Relaxed structures: P63mc BeO(0001)A on R-3c Al2O3(01-12)

8 cells of BeO(0001)A on 2 of Al2O3(01-12), with [11-20] along [01-1-1]; the film is strained by +2.0% and −4.9% in the plane and +0.5% along its normal. The learned potential PET-MAD placed the film on the substrate, for up to three pairs of terminations. DFT then relaxed up to 6 Å on each side of the interface, with the rest of the substrate held and the rest of the film rigid, and the same atoms of each slab alone.

The interface (40 Al, 72 Be and 132 O atoms), relaxed in r2SCAN+rVV10:
244
Lattice="0 5.1145 0 -9.4981 0 0 0 0 50.4" pbc="T T F"
O -6.357 1.017 6.991
O -1.608 1.017 6.991
O -5.515 3.575 6.993
O -0.766 3.575 6.993
Al -4.884 0.123 7.4
Al -0.135 0.123 7.4
Al -6.988 2.68 7.4
Al -2.239 2.68 7.4
O -8.568 1.597 7.906
O -3.819 1.597 7.906
O -8.053 4.154 7.906
O -3.304 4.154 7.906
Al -7.141 0.474 8.681
Al -2.392 0.474 8.681
Al -9.48 3.032 8.682
Al -4.731 3.032 8.682
O -6.388 2.291 9.13
O -1.639 2.291 9.13
O -5.484 4.849 9.131
O -0.735 4.849 9.131
O -7.86 0.562 10.407
O -3.111 0.562 10.407
O -8.762 3.118 10.407
O -4.013 3.118 10.407
Al -7.122 2.348 10.793
Al -2.373 2.348 10.793
Al -4.75 4.905 10.794
Al -0.001 4.905 10.794
O -5.669 1.233 11.501
O -0.92 1.233 11.501
O -6.203 3.791 11.501
O -1.454 3.791 11.501
Al -7.124 0.119 12.209
Al -2.375 0.119 12.209
Al -4.749 2.676 12.209
Al 0 2.676 12.209
O -7.851 1.909 12.564
O -3.102 1.909 12.564
O -8.771 4.466 12.564
O -4.022 4.466 12.564
O -6.396 0.206 13.909
O -1.647 0.206 13.909
O -5.476 2.763 13.909
O -0.727 2.763 13.909
Al -7.124 1.996 14.265
Al -2.375 1.996 14.265
Al -4.749 4.553 14.265
Al 0 4.553 14.265
O -8.578 0.881 14.973
O -3.829 0.881 14.973
O -8.044 3.438 14.973
O -3.295 3.438 14.973
Al -4.749 2.323 15.681
Al 0 2.323 15.681
Al -7.124 4.881 15.681
Al -2.375 4.881 15.681
O -6.396 1.556 16.036
O -1.647 1.556 16.036
O -5.476 4.114 16.036
O -0.727 4.114 16.036
O -8.771 2.411 17.381
O -4.022 2.411 17.381
O -7.851 4.968 17.381
O -3.102 4.968 17.381
Al -7.124 1.643 17.736
Al -2.375 1.643 17.736
Al -4.749 4.201 17.736
Al 0 4.201 17.736
O -5.668 0.529 18.434
O -0.918 0.528 18.44
O -6.203 3.084 18.432
O -1.455 3.087 18.435
Al -7.132 4.523 19.132
Al -4.746 1.967 19.15
Al -0.004 1.971 19.159
Al -2.376 4.528 19.152
O -7.851 1.207 19.524
O -3.096 1.209 19.528
O -8.766 3.75 19.526
O -4.015 3.748 19.521
O -5.473 2.048 20.843
O -0.72 2.054 20.849
O -6.385 4.58 20.791
O -1.645 4.583 20.831
Al -7.13 1.312 21.224
Al -2.35 1.316 21.239
Al -4.75 3.811 21.234
Al -0.033 3.792 21.245
O -8.581 0.111 21.943
O -3.824 0.131 21.913
O -8.091 2.71 22.026
O -3.332 2.728 22.032
Al -7.077 4.199 22.45
Al -4.769 1.567 22.643
Al -2.353 4.238 22.55
Al -9.467 1.579 22.776
O -6.419 0.782 22.892
O -1.653 0.798 22.921
O -0.867 3.328 23.048
O -5.614 3.356 22.999
O -4.417 1.208 24.352
O -9.2 0.98 24.47
Be -1.371 0.864 24.577
Be -6.078 1.021 24.554
Be -5.781 3.468 24.716
Be -1.016 3.485 24.736
Be -3.551 2.33 24.921
Be -8.364 4.886 24.935
O -1.992 2.197 25.244
O -1.894 4.706 25.218
O -6.755 4.81 25.183
O -6.606 2.26 25.272
O -9.087 3.627 25.333
O -4.343 3.552 25.332
Be -6.664 2.264 26.799
Be -6.662 4.792 26.844
Be -1.926 4.758 26.782
Be -1.912 2.236 26.865
Be -9.059 3.515 26.86
Be -4.326 3.559 26.861
Be -9.059 0.996 27.141
Be -4.308 0.951 27.158
O -5.843 0.958 27.438
O -1.098 0.952 27.431
O -3.487 2.236 27.444
O -8.226 4.829 27.444
O -8.23 2.251 27.461
O -5.872 3.537 27.47
O -1.12 3.504 27.467
O -3.473 4.81 27.463
Be -5.877 0.967 29.094
Be -1.128 0.967 29.094
Be -8.252 2.246 29.094
Be -3.502 2.246 29.094
Be -5.877 3.524 29.094
Be -1.128 3.524 29.094
Be -8.252 4.803 29.094
Be -3.502 4.803 29.094
O -9.072 0.967 29.638
O -4.323 0.967 29.638
O -6.698 2.246 29.638
O -1.949 2.246 29.638
O -9.072 3.525 29.638
O -4.323 3.525 29.638
O -6.698 4.803 29.638
O -1.949 4.803 29.638
Be -9.05 0.968 31.288
Be -4.301 0.968 31.288
Be -6.676 2.247 31.288
Be -1.927 2.247 31.288
Be -9.05 3.526 31.288
Be -4.301 3.526 31.288
Be -6.676 4.804 31.288
Be -1.927 4.804 31.288
O -5.855 0.968 31.833
O -1.106 0.968 31.833
O -8.23 2.247 31.833
O -3.481 2.247 31.833
O -5.855 3.525 31.833
O -1.106 3.525 31.833
O -8.23 4.804 31.833
O -3.481 4.804 31.833
Be -5.877 0.967 33.481
Be -1.128 0.967 33.481
Be -8.252 2.246 33.481
Be -3.502 2.246 33.481
Be -5.877 3.524 33.481
Be -1.128 3.524 33.481
Be -8.252 4.803 33.481
Be -3.502 4.803 33.481
O -9.072 0.967 34.025
O -4.323 0.967 34.025
O -6.698 2.246 34.025
O -1.949 2.246 34.025
O -9.072 3.525 34.025
O -4.323 3.525 34.025
O -6.698 4.803 34.025
O -1.949 4.803 34.025
Be -9.05 0.968 35.675
Be -4.301 0.968 35.675
Be -6.676 2.247 35.675
Be -1.927 2.247 35.675
Be -9.05 3.526 35.675
Be -4.301 3.526 35.675
Be -6.676 4.804 35.675
Be -1.927 4.804 35.675
O -5.855 0.968 36.22
O -1.106 0.968 36.22
O -8.23 2.247 36.22
O -3.481 2.247 36.22
O -5.855 3.525 36.22
O -1.106 3.525 36.22
O -8.23 4.804 36.22
O -3.481 4.804 36.22
Be -5.877 0.967 37.868
Be -1.128 0.967 37.868
Be -8.252 2.246 37.868
Be -3.502 2.246 37.868
Be -5.877 3.524 37.868
Be -1.128 3.524 37.868
Be -8.252 4.803 37.868
Be -3.502 4.803 37.868
O -9.072 0.967 38.412
O -4.323 0.967 38.412
O -6.698 2.246 38.412
O -1.949 2.246 38.412
O -9.072 3.525 38.412
O -4.323 3.525 38.412
O -6.698 4.803 38.412
O -1.949 4.803 38.412
Be -9.053 0.968 40.027
Be -4.304 3.525 40.027
Be -4.307 0.967 40.058
Be -6.668 2.237 40.063
Be -1.919 2.257 40.063
Be -9.056 3.525 40.058
Be -6.668 4.814 40.063
Be -1.919 4.794 40.063
O -1.111 0.968 40.572
O -8.227 2.245 40.569
O -3.479 2.248 40.569
O -5.86 3.526 40.572
O -8.228 4.805 40.569
O -3.478 4.802 40.569
O -5.847 0.968 40.695
O -1.098 3.526 40.695
Be -1.044 0.969 42.19
Be -8.312 2.16 42.174
Be -3.564 2.335 42.174
Be -5.793 3.526 42.19
Be -3.563 4.717 42.174
Be -8.313 4.892 42.174
Be -5.864 0.97 42.451
Be -1.115 3.527 42.451
O -9.096 0.969 42.686
O -4.347 3.526 42.686
O -1.987 2.199 42.84
O -6.735 2.299 42.84
O -6.736 4.756 42.84
O -1.986 4.856 42.84
O -4.186 0.969 42.853
O -8.934 3.526 42.853
Be -2.719 0.97 43.431
Be -7.468 3.527 43.431

The strained slab of P63mc BeO(0001)A alone (72 Be and 72 O atoms), relaxed in r2SCAN+rVV10:
144
Lattice="0 5.1145 0 -9.4981 0 0 0 0 32" pbc="T T F"
Be -1.08 0.942 6.816
Be -5.829 0.994 6.816
Be -3.53 2.247 6.805
Be -5.829 3.499 6.816
Be -1.08 3.552 6.816
Be -8.279 4.804 6.805
O -9.083 0.948 7.021
O -4.334 0.988 7.021
O -6.617 2.247 7.028
O -1.939 2.247 6.979
O -9.083 3.545 7.021
O -4.334 3.506 7.021
O -6.688 4.804 6.979
O -1.868 4.804 7.028
Be -4.273 0.937 8.622
Be -9.022 0.999 8.622
Be -6.697 2.247 8.631
Be -9.022 3.494 8.622
Be -4.273 3.557 8.622
Be -1.948 4.804 8.631
Be -1.923 2.247 8.734
Be -6.672 4.804 8.734
O -5.85 0.964 9.214
O -1.101 0.973 9.214
O -8.217 2.247 9.23
O -3.467 2.247 9.206
O -5.85 3.53 9.214
O -1.101 3.521 9.214
O -8.216 4.804 9.205
O -3.468 4.804 9.23
Be -5.867 0.969 10.855
Be -1.118 0.969 10.855
Be -8.242 2.247 10.855
Be -3.493 2.247 10.855
Be -5.867 3.526 10.855
Be -1.118 3.526 10.855
Be -8.242 4.805 10.855
Be -3.493 4.805 10.855
O -9.063 0.969 11.399
O -4.314 0.969 11.399
O -6.688 2.248 11.399
O -1.939 2.248 11.399
O -9.063 3.526 11.399
O -4.314 3.526 11.399
O -6.688 4.805 11.399
O -1.939 4.805 11.399
Be -9.041 0.97 13.048
Be -4.292 0.97 13.048
Be -6.667 2.248 13.048
Be -1.917 2.248 13.048
Be -9.041 3.527 13.048
Be -4.292 3.527 13.048
Be -6.667 4.806 13.048
Be -1.917 4.806 13.048
O -5.846 0.97 13.594
O -1.097 0.97 13.594
O -8.22 2.248 13.594
O -3.471 2.248 13.594
O -5.846 3.527 13.594
O -1.097 3.527 13.594
O -8.22 4.806 13.594
O -3.471 4.806 13.594
Be -5.867 0.969 15.242
Be -1.118 0.969 15.242
Be -8.242 2.247 15.242
Be -3.493 2.247 15.242
Be -5.867 3.526 15.242
Be -1.118 3.526 15.242
Be -8.242 4.805 15.242
Be -3.493 4.805 15.242
O -9.063 0.969 15.786
O -4.314 0.969 15.786
O -6.688 2.248 15.786
O -1.939 2.248 15.786
O -9.063 3.526 15.786
O -4.314 3.526 15.786
O -6.688 4.805 15.786
O -1.939 4.805 15.786
Be -9.041 0.97 17.435
Be -4.292 0.97 17.435
Be -6.667 2.248 17.435
Be -1.917 2.248 17.435
Be -9.041 3.527 17.435
Be -4.292 3.527 17.435
Be -6.667 4.806 17.435
Be -1.917 4.806 17.435
O -5.846 0.97 17.98
O -1.097 0.97 17.98
O -8.22 2.248 17.98
O -3.471 2.248 17.98
O -5.846 3.527 17.98
O -1.097 3.527 17.98
O -8.22 4.806 17.98
O -3.471 4.806 17.98
Be -5.867 0.969 19.628
Be -1.118 0.969 19.628
Be -8.242 2.247 19.628
Be -3.493 2.247 19.628
Be -5.867 3.526 19.628
Be -1.118 3.526 19.628
Be -8.242 4.805 19.628
Be -3.493 4.805 19.628
O -9.063 0.969 20.172
O -4.314 0.969 20.172
O -6.688 2.248 20.172
O -1.939 2.248 20.172
O -9.063 3.526 20.172
O -4.314 3.526 20.172
O -6.688 4.805 20.172
O -1.939 4.805 20.172
Be -9.043 0.97 21.787
Be -4.298 0.969 21.819
Be -6.659 2.238 21.823
Be -1.91 2.259 21.823
Be -9.047 3.526 21.819
Be -4.294 3.527 21.787
Be -6.659 4.816 21.823
Be -1.91 4.795 21.823
O -1.101 0.97 22.333
O -8.217 2.247 22.329
O -3.469 2.249 22.329
O -5.85 3.527 22.333
O -8.218 4.806 22.329
O -3.468 4.804 22.329
O -5.838 0.97 22.456
O -1.089 3.527 22.456
Be -8.302 2.162 23.934
Be -3.554 2.337 23.934
Be -3.553 4.719 23.934
Be -8.303 4.894 23.934
Be -1.035 0.971 23.951
Be -5.784 3.528 23.951
Be -5.854 0.972 24.211
Be -1.105 3.529 24.211
O -9.087 0.971 24.446
O -4.338 3.528 24.446
O -4.176 0.97 24.614
O -1.977 2.201 24.6
O -6.726 2.3 24.601
O -8.925 3.528 24.614
O -6.726 4.758 24.6
O -1.977 4.858 24.601
Be -2.709 0.972 25.192
Be -7.459 3.529 25.192

The interface (40 Al, 72 Be and 132 O atoms), relaxed in r2SCAN+rVV10:
244
Lattice="0 5.1145 0 -9.4981 0 0 0 0 50.4" pbc="T T F"
O -6.357 1.017 7.104
O -1.608 1.017 7.104
O -5.515 3.575 7.105
O -0.766 3.575 7.105
Al -4.884 0.123 7.512
Al -0.135 0.123 7.512
Al -6.988 2.68 7.512
Al -2.239 2.68 7.512
O -8.568 1.597 8.018
O -3.819 1.597 8.018
O -8.053 4.154 8.018
O -3.304 4.154 8.018
Al -7.141 0.474 8.793
Al -2.392 0.474 8.793
Al -9.48 3.032 8.794
Al -4.731 3.032 8.794
O -6.388 2.291 9.243
O -1.639 2.291 9.243
O -5.484 4.849 9.243
O -0.735 4.849 9.243
O -7.86 0.562 10.519
O -3.111 0.562 10.519
O -8.762 3.118 10.52
O -4.013 3.118 10.52
Al -7.122 2.348 10.905
Al -2.373 2.348 10.905
Al -4.75 4.905 10.906
Al -0.001 4.905 10.906
O -5.669 1.233 11.613
O -0.92 1.233 11.613
O -6.203 3.791 11.613
O -1.454 3.791 11.613
Al -7.124 0.119 12.321
Al -2.375 0.119 12.321
Al -4.749 2.676 12.321
Al 0 2.676 12.321
O -7.851 1.909 12.676
O -3.102 1.909 12.676
O -8.771 4.466 12.676
O -4.022 4.466 12.676
O -6.396 0.206 14.022
O -1.647 0.206 14.022
O -5.476 2.763 14.022
O -0.727 2.763 14.022
Al -7.124 1.996 14.377
Al -2.375 1.996 14.377
Al -4.749 4.553 14.377
Al 0 4.553 14.377
O -8.578 0.881 15.085
O -3.829 0.881 15.085
O -8.044 3.438 15.085
O -3.295 3.438 15.085
Al -4.749 2.323 15.793
Al 0 2.323 15.793
Al -7.124 4.881 15.793
Al -2.375 4.881 15.793
O -6.396 1.556 16.148
O -1.647 1.556 16.148
O -5.476 4.114 16.148
O -0.727 4.114 16.148
O -8.771 2.411 17.494
O -4.022 2.411 17.494
O -7.851 4.968 17.494
O -3.102 4.968 17.494
Al -7.124 1.643 17.849
Al -2.375 1.643 17.849
Al -4.749 4.201 17.849
Al 0 4.201 17.849
O -5.669 0.528 18.557
O -0.92 0.529 18.558
O -6.204 3.087 18.563
O -1.455 3.087 18.564
Al -4.751 1.971 19.277
Al -0.002 1.972 19.277
Al -7.124 4.531 19.262
Al -2.375 4.531 19.262
O -7.852 1.195 19.615
O -3.103 1.195 19.615
O -8.769 3.761 19.635
O -4.02 3.76 19.635
O -5.493 2.045 20.972
O -0.745 2.046 20.972
O -6.37 4.638 20.974
O -1.621 4.638 20.974
Al -7.135 1.296 21.316
Al -2.386 1.296 21.317
Al -9.471 3.84 21.367
Al -4.722 3.84 21.367
O -8.046 2.701 21.986
O -3.299 2.7 21.986
O -8.55 0.193 22.052
O -3.802 0.193 22.051
Al -7.054 4.163 22.647
Al -2.305 4.163 22.647
Al -4.764 1.646 22.763
Al -0.014 1.647 22.762
O -5.473 3.362 23.117
O -0.725 3.362 23.116
O -6.349 0.84 23.257
O -1.599 0.84 23.257
O -7.741 3.856 24.186
O -2.992 3.855 24.186
O -9.1 1.307 24.769
O -4.351 1.306 24.77
Be -6.114 1.172 24.89
Be -1.365 1.172 24.89
Be -8.33 2.723 25.1
Be -3.581 2.723 25.1
Be -6.194 3.771 25.127
Be -1.445 3.771 25.128
Be -8.345 4.969 25.099
Be -3.596 4.969 25.099
O -6.781 0.022 25.846
O -2.032 0.022 25.846
O -6.785 2.435 25.792
O -2.035 2.434 25.793
O -9.314 3.836 25.865
O -4.565 3.836 25.865
Be -6.777 2.509 27.377
Be -2.028 2.509 27.377
Be -9.234 3.809 27.415
Be -4.485 3.809 27.416
Be -6.777 5.082 27.406
Be -2.028 5.082 27.406
Be -9.18 1.246 27.745
Be -4.431 1.246 27.745
O -5.965 1.245 28.031
O -1.216 1.245 28.031
O -8.363 2.523 28
O -3.614 2.523 28
O -6.01 3.794 28.035
O -1.261 3.794 28.035
O -8.364 5.085 28.016
O -3.615 5.085 28.016
Be -6.012 1.245 29.662
Be -1.263 1.245 29.662
Be -8.386 2.524 29.662
Be -3.637 2.524 29.662
Be -6.012 3.803 29.662
Be -1.263 3.803 29.662
Be -8.386 5.081 29.662
Be -3.637 5.081 29.662
O -9.207 1.246 30.206
O -4.458 1.246 30.206
O -6.832 2.524 30.206
O -2.083 2.524 30.206
O -9.207 3.803 30.206
O -4.458 3.803 30.206
O -6.832 5.082 30.206
O -2.083 5.082 30.206
Be -9.185 1.246 31.855
Be -4.436 1.246 31.855
Be -6.811 2.525 31.855
Be -2.062 2.525 31.855
Be -9.185 3.804 31.855
Be -4.436 3.804 31.855
Be -6.811 5.082 31.855
Be -2.062 5.082 31.855
O -5.99 1.246 32.4
O -1.241 1.246 32.4
O -8.365 2.525 32.4
O -3.615 2.525 32.4
O -5.99 3.804 32.4
O -1.241 3.804 32.4
O -8.365 5.082 32.4
O -3.615 5.082 32.4
Be -6.012 1.245 34.048
Be -1.263 1.245 34.048
Be -8.386 2.524 34.048
Be -3.637 2.524 34.048
Be -6.012 3.803 34.048
Be -1.263 3.803 34.048
Be -8.386 5.081 34.048
Be -3.637 5.081 34.048
O -9.207 1.246 34.592
O -4.458 1.246 34.592
O -6.832 2.524 34.592
O -2.083 2.524 34.592
O -9.207 3.803 34.592
O -4.458 3.803 34.592
O -6.832 5.082 34.592
O -2.083 5.082 34.592
Be -9.185 1.246 36.242
Be -4.436 1.246 36.242
Be -6.811 2.525 36.242
Be -2.062 2.525 36.242
Be -9.185 3.804 36.242
Be -4.436 3.804 36.242
Be -6.811 5.082 36.242
Be -2.062 5.082 36.242
O -5.99 1.246 36.787
O -1.241 1.246 36.787
O -8.365 2.525 36.787
O -3.615 2.525 36.787
O -5.99 3.804 36.787
O -1.241 3.804 36.787
O -8.365 5.082 36.787
O -3.615 5.082 36.787
Be -6.012 1.245 38.435
Be -1.263 1.245 38.435
Be -8.386 2.524 38.435
Be -3.637 2.524 38.435
Be -6.012 3.803 38.435
Be -1.263 3.803 38.435
Be -8.386 5.081 38.435
Be -3.637 5.081 38.435
O -9.207 1.246 38.979
O -4.458 1.246 38.979
O -6.832 2.524 38.979
O -2.083 2.524 38.979
O -9.207 3.803 38.979
O -4.458 3.803 38.979
O -6.832 5.082 38.979
O -2.083 5.082 38.979
Be -9.187 1.246 40.614
Be -4.465 1.246 40.616
Be -6.793 2.5 40.609
Be -2.045 2.55 40.609
Be -9.214 3.804 40.616
Be -4.438 3.803 40.614
Be -6.793 5.107 40.609
Be -2.044 5.057 40.609
O -5.986 1.246 41.132
O -1.237 3.803 41.132
O -1.226 1.247 41.181
O -8.372 2.513 41.178
O -3.623 2.537 41.18
O -5.975 3.804 41.181
O -8.372 5.094 41.18
O -3.623 5.07 41.178
Be -1.558 1.247 42.745
Be -6.308 3.804 42.745
Be -3.5 0.173 42.763
Be -3.501 2.32 42.767
Be -8.249 2.73 42.763
Be -8.25 4.877 42.767
Be -6.008 1.247 42.876
Be -1.259 3.804 42.876
O -4.457 1.245 43.287
O -6.844 2.513 43.294
O -2.094 2.538 43.296
O -9.206 3.802 43.287
O -6.843 5.096 43.296
O -2.095 5.07 43.294

The strained slab of P63mc BeO(0001)A alone (72 Be and 72 O atoms), relaxed in r2SCAN+rVV10:
144
Lattice="0 5.1145 0 -9.4981 0 0 0 0 33.6" pbc="T T F"
O -2.951 1.252 7.207
O -7.697 3.81 7.209
Be -3.598 0.125 8.209
Be -1.646 1.252 8.168
Be -3.598 2.379 8.209
Be -8.344 2.684 8.211
Be -6.389 3.81 8.169
Be -8.344 4.936 8.211
O -9.199 1.253 8.516
O -4.453 3.809 8.51
Be -6.028 1.252 8.803
Be -1.279 3.81 8.802
O -4.524 1.252 9.004
O -6.842 2.507 8.995
O -2.094 2.556 8.994
O -9.273 3.81 9.004
O -6.842 5.113 8.995
O -2.094 5.063 8.994
Be -9.203 1.253 10.411
Be -4.455 3.81 10.417
Be -4.448 1.253 10.601
Be -6.844 2.547 10.597
Be -2.094 2.515 10.597
Be -9.197 3.81 10.601
Be -6.844 5.073 10.597
Be -2.094 5.105 10.597
O -6.02 1.253 11.139
O -1.242 1.253 11.097
O -8.398 2.516 11.099
O -3.649 2.547 11.099
O -5.991 3.81 11.098
O -1.271 3.81 11.138
O -8.398 5.104 11.099
O -3.649 5.073 11.099
Be -6.036 1.253 12.749
Be -1.287 1.253 12.749
Be -8.41 2.531 12.749
Be -3.661 2.531 12.749
Be -6.036 3.81 12.749
Be -1.287 3.81 12.749
Be -8.41 5.089 12.749
Be -3.661 5.089 12.749
O -9.231 1.253 13.293
O -4.482 1.253 13.293
O -6.856 2.532 13.293
O -2.107 2.532 13.293
O -9.231 3.81 13.293
O -4.482 3.81 13.293
O -6.856 5.089 13.293
O -2.107 5.089 13.293
Be -9.209 1.254 14.943
Be -4.46 1.254 14.943
Be -6.835 2.532 14.943
Be -2.086 2.532 14.943
Be -9.209 3.811 14.943
Be -4.46 3.811 14.943
Be -6.835 5.09 14.943
Be -2.086 5.09 14.943
O -6.014 1.254 15.488
O -1.265 1.254 15.488
O -8.389 2.532 15.488
O -3.639 2.532 15.488
O -6.014 3.811 15.488
O -1.265 3.811 15.488
O -8.389 5.09 15.488
O -3.639 5.09 15.488
Be -6.036 1.253 17.136
Be -1.287 1.253 17.136
Be -8.41 2.531 17.136
Be -3.661 2.531 17.136
Be -6.036 3.81 17.136
Be -1.287 3.81 17.136
Be -8.41 5.089 17.136
Be -3.661 5.089 17.136
O -9.231 1.253 17.68
O -4.482 1.253 17.68
O -6.856 2.532 17.68
O -2.107 2.532 17.68
O -9.231 3.81 17.68
O -4.482 3.81 17.68
O -6.856 5.089 17.68
O -2.107 5.089 17.68
Be -9.209 1.254 19.33
Be -4.46 1.254 19.33
Be -6.835 2.532 19.33
Be -2.086 2.532 19.33
Be -9.209 3.811 19.33
Be -4.46 3.811 19.33
Be -6.835 5.09 19.33
Be -2.086 5.09 19.33
O -6.014 1.254 19.875
O -1.265 1.254 19.875
O -8.389 2.532 19.875
O -3.639 2.532 19.875
O -6.014 3.811 19.875
O -1.265 3.811 19.875
O -8.389 5.09 19.875
O -3.639 5.09 19.875
Be -6.036 1.253 21.523
Be -1.287 1.253 21.523
Be -8.41 2.531 21.523
Be -3.661 2.531 21.523
Be -6.036 3.81 21.523
Be -1.287 3.81 21.523
Be -8.41 5.089 21.523
Be -3.661 5.089 21.523
O -9.231 1.253 22.067
O -4.482 1.253 22.067
O -6.856 2.532 22.067
O -2.107 2.532 22.067
O -9.231 3.81 22.067
O -4.482 3.81 22.067
O -6.856 5.089 22.067
O -2.107 5.089 22.067
Be -6.817 0 23.697
Be -9.211 1.254 23.702
Be -4.489 1.254 23.704
Be -6.817 2.507 23.697
Be -2.068 2.558 23.697
Be -9.238 3.811 23.704
Be -4.462 3.811 23.702
Be -2.068 5.065 23.697
O -6.01 1.253 24.22
O -1.261 3.811 24.22
O -1.25 1.254 24.268
O -8.396 2.521 24.266
O -3.647 2.544 24.268
O -5.999 3.812 24.268
O -8.396 5.102 24.268
O -3.647 5.078 24.266
Be -1.582 1.255 25.832
Be -6.331 3.812 25.832
Be -3.524 0.18 25.851
Be -3.525 2.328 25.855
Be -8.273 2.737 25.851
Be -8.274 4.885 25.855
Be -6.032 1.255 25.964
Be -1.283 3.812 25.964
O -4.48 1.252 26.375
O -6.868 2.52 26.382
O -2.118 2.546 26.384
O -9.229 3.81 26.375
O -6.867 5.103 26.384
O -2.118 5.077 26.382
